Relaxed structures from a DFT study of gaseous GeCl2(NH2)2; name: diaminodichlorogermane

They can include metastable forms and fragments. An ion may have rearranged or come apart. Learned potentials proposed many of the starting structures.

The neutral form of GeCl2(NH2)2 (2 Cl, 1 Ge, 4 H and 2 N atoms, singlet), relaxed in ωB97X-D3(BJ):
9
pbc="F F F"
Ge 0.02 0.361 -0.25
Cl 1.608 0.931 -1.571
Cl -1.452 1.912 -0.398
N 0.802 0.16 1.362
H 1.479 0.868 1.606
H 0.166 -0.005 2.13
N -0.855 -1.158 -0.671
H -0.273 -1.979 -0.758
H -1.494 -1.09 -1.45

The cation of GeCl2(NH2)2 (2 Cl, 1 Ge, 4 H and 2 N atoms, charge +1, doublet), relaxed in ωB97X-D3(BJ):
9
pbc="F F F"
Ge 0.083 0.675 -0.524
Cl 1.629 0.755 -1.9
Cl -1.265 2.243 -0.434
N 0.703 0.232 1.156
H 1.503 -0.378 1.288
H 0.121 0.329 1.982
N -0.79 -0.949 -0.598
H -1.679 -1.101 -0.131
H -0.303 -1.807 -0.839

The anion of GeCl2(NH2)2 (2 Cl, 1 Ge, 4 H and 2 N atoms, charge -1, doublet), relaxed in ωB97X-D3(BJ):
9
pbc="F F F"
Ge 0.156 0.393 -0.378
Cl 1.313 1.819 1.197
Cl -0.853 -0.675 -2.299
N -1.44 0.431 0.586
H -1.489 1.264 1.159
H -2.234 0.397 -0.04
N 1.169 -1.108 0.065
H 1.32 -1.69 -0.75
H 2.059 -0.831 0.46
